Relaxed point defects in Ba3W2O9 (R-3c)

Each is one defect in a periodic cell, named by the atoms that it adds and removes. Nearby atoms may have rearranged, and its site needn't be the most stable one. Unless it was free, the lattice is the bulk crystal's, which may come from another functional.

One interstitial H atom (Ba12HO36W8, charge +1), loosely relaxed in r2SCAN:
57
Lattice="-5.0792 -8.7975 0 -10.1584 0 0 0 -5.865 -9.3336" pbc="T T T"
W -5.083 -8.796 -9.026
Ba -3.403 -5.816 -8.36
O -3.445 -8.866 -8.262
O -10.911 -13.006 -8.223
O -8.677 -11.775 -8.222
Ba -13.503 -11.718 -8.197
O -10.861 -10.443 -8.203
O -5.944 -10.193 -8.249
Ba -8.472 -8.85 -8.222
O -5.844 -7.351 -8.243
O -5.893 -13.261 -8.09
O -11.044 -7.276 -8.053
O -8.524 -5.913 -8.133
W -10.129 -5.882 -7.352
W -10.12 -11.779 -6.748
O -11.768 -11.756 -5.972
O -9.288 -10.361 -5.961
O -4.271 -4.41 -5.965
Ba -6.739 -11.704 -5.826
Ba -11.773 -8.936 -5.835
O -6.609 -8.658 -5.755
O -9.555 -7.132 -5.839
H -2.485 -6.353 -5.817
Ba -6.73 -5.857 -5.829
O -1.677 -5.774 -5.827
O -9.547 -4.651 -5.846
O -4.246 -10.224 -5.721
O -4.009 -7.391 -5.691
W -4.987 -8.758 -4.952
W -10.127 -5.882 -4.327
O -11.049 -7.261 -3.617
O -8.512 -5.926 -3.563
O -10.929 -4.44 -3.586
O -5.82 -10.031 -3.524
Ba -8.39 -8.83 -3.52
O -5.723 -7.473 -3.496
O -10.953 -10.299 -3.431
O -13.732 -8.845 -3.433
O -5.913 -4.333 -3.428
Ba -8.484 -2.898 -3.44
O -3.435 -2.941 -3.418
Ba -3.397 -5.864 -3.316
W -5.077 -2.928 -2.645
W -5.074 -8.799 -2.019
O -6.739 -8.776 -1.285
Ba -11.819 -8.829 -1.192
O -4.261 -7.403 -1.193
O -9.392 -7.281 -1.155
Ba -6.75 -5.835 -1.164
O -4.369 -4.226 -1.174
O -6.555 -2.899 -1.171
O -4.315 -1.665 -1.169
O -9.393 -1.441 -1.221
O -11.813 -5.813 -1.11
O -9.306 -4.456 -1.12
Ba -1.725 -2.918 -1.147
W -10.169 -5.852 -0.345

One interstitial H atom (Ba12HO36W8, atomic moments summing to 0.9 μB), loosely relaxed in r2SCAN:
57
Lattice="-5.0792 -8.7975 0 -10.1584 0 0 0 -5.865 -9.3336" pbc="T T T"
W -5.085 -8.799 -9.016
Ba -3.388 -5.822 -8.374
O -3.443 -8.868 -8.265
O -10.914 -13.004 -8.222
O -8.677 -11.785 -8.236
Ba -13.508 -11.714 -8.187
O -10.857 -10.444 -8.204
O -5.95 -10.196 -8.246
Ba -8.482 -8.845 -8.234
O -5.842 -7.35 -8.234
O -5.878 -13.255 -8.101
O -11.047 -7.279 -8.058
O -8.523 -5.925 -8.135
W -10.134 -5.885 -7.362
W -10.118 -11.783 -6.749
O -11.76 -11.76 -5.966
O -9.281 -10.365 -5.971
O -4.264 -4.411 -5.968
O -1.676 -5.769 -5.85
O -9.543 -4.647 -5.855
Ba -6.709 -11.659 -5.824
Ba -11.819 -8.942 -5.804
O -9.548 -7.131 -5.845
H -2.48 -6.357 -5.809
Ba -6.696 -5.904 -5.807
O -4.226 -10.226 -5.704
O -6.608 -8.673 -5.716
O -3.98 -7.382 -5.632
W -4.983 -8.763 -4.848
W -10.131 -5.874 -4.342
O -11.059 -7.248 -3.633
O -8.524 -5.922 -3.559
O -10.936 -4.439 -3.594
O -5.872 -10.125 -3.526
Ba -8.385 -8.826 -3.519
O -5.784 -7.366 -3.491
O -10.919 -10.278 -3.432
O -13.617 -8.886 -3.419
O -5.937 -4.306 -3.424
O -3.439 -2.964 -3.408
Ba -8.494 -2.888 -3.437
Ba -3.395 -5.858 -3.317
W -5.079 -2.92 -2.634
W -5.076 -8.796 -2.112
O -6.754 -8.782 -1.307
Ba -11.872 -8.829 -1.194
O -4.254 -7.398 -1.233
O -9.415 -7.289 -1.164
Ba -6.727 -5.872 -1.184
O -4.386 -4.23 -1.167
O -6.559 -2.881 -1.163
Ba -1.703 -2.88 -1.165
O -4.313 -1.668 -1.16
O -9.414 -1.454 -1.241
O -11.819 -5.799 -1.104
O -9.304 -4.462 -1.128
W -10.17 -5.852 -0.35

One interstitial H atom (Ba24HO72W16, charge -1), relaxed in r2SCAN:
113
Lattice="0 11.7299 4.6668 10.1584 -5.865 4.6668 10.1584 5.865 -4.6668" pbc="T T T"
O 9.363 4.432 -3.418
O 11.81 5.868 -3.419
O 9.343 7.269 -3.421
W 10.172 5.857 -2.639
Ba 8.489 2.955 -1.165
O 10.915 4.577 -1.172
Ba 13.529 5.833 -1.169
O 8.702 5.852 -1.169
O 10.912 7.135 -1.172
Ba 8.484 8.773 -1.175
O 5.892 1.494 -1.08
O 3.443 2.932 -1.085
O 5.917 4.32 -1.082
O 10.979 10.312 -1.084
O 8.54 11.762 -1.081
O 11 13.153 -1.08
O 16.047 1.517 -1.007
O 13.609 2.943 -1.005
O 16.061 4.339 -1.007
W 5.08 2.917 -0.3
W 10.174 11.738 -0.3
W 15.24 2.932 -0.173
W 10.172 5.856 0.298
O 9.34 4.447 1.083
O 11.811 5.848 1.077
O 9.376 7.283 1.079
O 9.337 -1.431 1.248
Ba 6.738 -0.001 1.167
O 11.784 0.004 1.245
Ba 16.912 0.043 1.192
O 9.316 1.406 1.248
O 4.343 1.635 1.17
Ba 1.726 2.924 1.163
O 6.557 2.917 1.17
Ba 11.9 2.929 1.193
O 4.341 4.188 1.167
Ba 6.761 5.837 1.172
Ba 16.904 5.827 1.192
O 14.431 7.389 1.245
Ba 11.844 8.829 1.163
O 16.877 8.823 1.248
O 14.41 10.226 1.249
O 9.442 10.462 1.167
Ba 6.804 11.732 1.174
O 11.652 11.742 1.17
O 9.436 13.018 1.17
Ba 11.872 14.634 1.167
O 14.503 1.654 1.261
O 16.715 2.937 1.26
O 14.499 4.21 1.263
O 4.219 7.271 1.271
O 6.832 8.812 1.273
O 4.193 10.306 1.273
W 5.08 8.796 1.83
W 10.147 -0.006 2.027
W 15.239 8.812 2.027
W 5.079 2.918 2.637
W 10.172 11.737 2.637
W 15.238 2.934 2.83
O 16.128 1.425 3.387
O 5.908 1.504 3.416
O 3.441 2.907 3.416
O 13.487 2.918 3.389
O 5.888 4.341 3.419
O 16.102 4.456 3.389
O 5.821 7.52 3.398
O 3.604 8.793 3.397
O 5.817 10.078 3.402
O 11.002 10.324 3.416
O 8.535 11.726 3.42
O 10.982 13.162 3.417
Ba 8.448 -2.903 3.498
O 10.883 -1.287 3.494
O 8.667 -0.011 3.494
Ba 13.515 -0.002 3.492
O 10.877 1.268 3.497
Ba 8.475 2.901 3.501
Ba 3.414 5.904 3.47
Ba 13.558 5.893 3.493
O 15.977 7.542 3.497
Ba 8.419 8.801 3.47
O 13.761 8.813 3.495
Ba 18.592 8.806 3.502
O 15.975 10.095 3.495
Ba 3.407 11.688 3.469
Ba 13.581 11.732 3.497
O 10.943 4.447 3.586
O 8.508 5.882 3.588
O 10.979 7.283 3.582
W 10.147 5.874 4.367
H 15.239 2.932 4.664
W 5.081 8.799 4.834
W 10.145 -0.007 4.964
W 15.239 8.813 4.964
O 9.319 -1.422 5.744
O 11.779 -0.031 5.745
O 9.34 1.418 5.749
O 4.257 7.392 5.666
O 14.401 7.41 5.746
O 6.709 8.787 5.668
O 16.876 8.798 5.749
O 4.271 10.213 5.667
O 14.427 10.237 5.744
Ba 11.832 2.958 5.84
O 9.407 4.595 5.837
Ba 6.79 5.896 5.833
O 11.617 5.879 5.834
O 9.404 7.153 5.837
Ba 11.829 8.776 5.829
W 10.147 5.873 7.304
O 10.976 4.461 8.086
O 8.508 5.862 8.083
O 10.955 7.298 8.083

One interstitial H atom (Ba12HO36W8, charge +1), loosely relaxed in HSE06:
57
Lattice="-5.0792 -8.7975 0 -10.1584 0 0 0 -5.865 -9.3336" pbc="T T T"
W -5.084 -8.796 -9.034
Ba -3.403 -5.809 -8.366
O -5.941 -10.19 -8.259
O -3.449 -8.862 -8.274
O -5.844 -7.355 -8.254
O -10.906 -13.001 -8.223
O -8.685 -11.774 -8.225
Ba -13.491 -11.713 -8.204
O -10.859 -10.45 -8.203
Ba -8.478 -8.864 -8.227
O -5.886 -13.261 -8.082
O -8.531 -5.915 -8.125
O -11.041 -7.276 -8.044
W -10.132 -5.883 -7.348
W -10.121 -11.778 -6.755
O -11.766 -11.759 -5.983
O -9.29 -10.363 -5.974
O -4.27 -4.404 -5.978
Ba -6.736 -11.711 -5.83
Ba -11.767 -8.936 -5.832
O -9.559 -7.125 -5.84
H -2.475 -6.342 -5.813
Ba -6.725 -5.858 -5.831
O -1.675 -5.772 -5.831
O -9.551 -4.658 -5.846
O -4.242 -10.219 -5.709
O -6.605 -8.661 -5.742
O -4.016 -7.393 -5.677
W -4.986 -8.759 -4.943
W -10.128 -5.881 -4.333
O -11.046 -7.26 -3.631
O -8.519 -5.926 -3.568
O -10.927 -4.443 -3.597
O -5.817 -10.026 -3.523
Ba -8.378 -8.836 -3.515
O -5.719 -7.479 -3.494
O -10.951 -10.301 -3.422
O -13.739 -8.845 -3.431
O -5.912 -4.33 -3.416
Ba -8.49 -2.885 -3.433
O -3.44 -2.944 -3.406
Ba -3.399 -5.871 -3.306
W -5.078 -2.928 -2.638
W -5.075 -8.799 -2.023
O -6.737 -8.775 -1.295
Ba -11.818 -8.838 -1.192
O -4.261 -7.405 -1.205
Ba -6.745 -5.827 -1.163
O -4.375 -4.222 -1.174
O -6.548 -2.897 -1.172
O -4.32 -1.67 -1.169
O -9.398 -1.439 -1.232
O -9.395 -7.279 -1.143
O -11.811 -5.812 -1.1
O -9.311 -4.458 -1.11
Ba -1.738 -2.918 -1.148
W -10.169 -5.852 -0.341

One interstitial H atom (Ba12HO36W8, atomic moments summing to 0.9 μB), loosely relaxed in HSE06:
57
Lattice="-5.0792 -8.7975 0 -10.1584 0 0 0 -5.865 -9.3336" pbc="T T T"
W -5.081 -8.805 -9.038
Ba -3.367 -5.805 -8.368
O -5.949 -10.189 -8.262
O -3.45 -8.88 -8.274
O -5.831 -7.36 -8.255
O -10.916 -13.001 -8.234
Ba -13.526 -11.774 -8.173
O -8.684 -11.791 -8.244
O -10.851 -10.449 -8.213
Ba -8.499 -8.808 -8.184
O -5.88 -13.253 -8.052
O -8.528 -5.909 -8.069
O -11.049 -7.287 -7.987
W -10.145 -5.885 -7.242
W -10.128 -11.789 -6.771
O -11.76 -11.741 -5.984
O -9.278 -10.386 -5.986
O -4.291 -4.414 -5.986
O -9.436 -4.543 -5.851
Ba -6.732 -11.708 -5.835
Ba -11.76 -8.932 -5.841
O -9.377 -7.227 -5.845
H -2.566 -6.333 -5.813
Ba -6.784 -5.869 -5.836
O -1.773 -5.749 -5.847
O -4.221 -10.206 -5.704
O -6.589 -8.694 -5.746
O -4.027 -7.391 -5.675
W -4.981 -8.761 -4.93
W -10.144 -5.873 -4.45
O -11.063 -7.264 -3.713
Ba -8.408 -8.771 -3.561
O -8.522 -5.909 -3.626
O -10.937 -4.431 -3.635
O -5.816 -10.027 -3.516
O -5.72 -7.478 -3.491
Ba -8.519 -2.946 -3.471
O -10.941 -10.286 -3.423
O -13.737 -8.847 -3.419
O -5.917 -4.313 -3.418
O -3.444 -2.945 -3.408
Ba -3.369 -5.865 -3.311
W -5.08 -2.916 -2.637
W -5.076 -8.803 -2.018
O -6.741 -8.764 -1.297
Ba -11.827 -8.844 -1.176
O -4.256 -7.41 -1.206
O -9.407 -7.282 -1.156
Ba -6.753 -5.822 -1.176
O -4.383 -4.228 -1.179
O -6.548 -2.887 -1.173
Ba -1.74 -2.924 -1.16
O -4.31 -1.675 -1.166
O -9.41 -1.445 -1.223
O -11.814 -5.811 -1.101
O -9.311 -4.456 -1.118
W -10.168 -5.848 -0.351
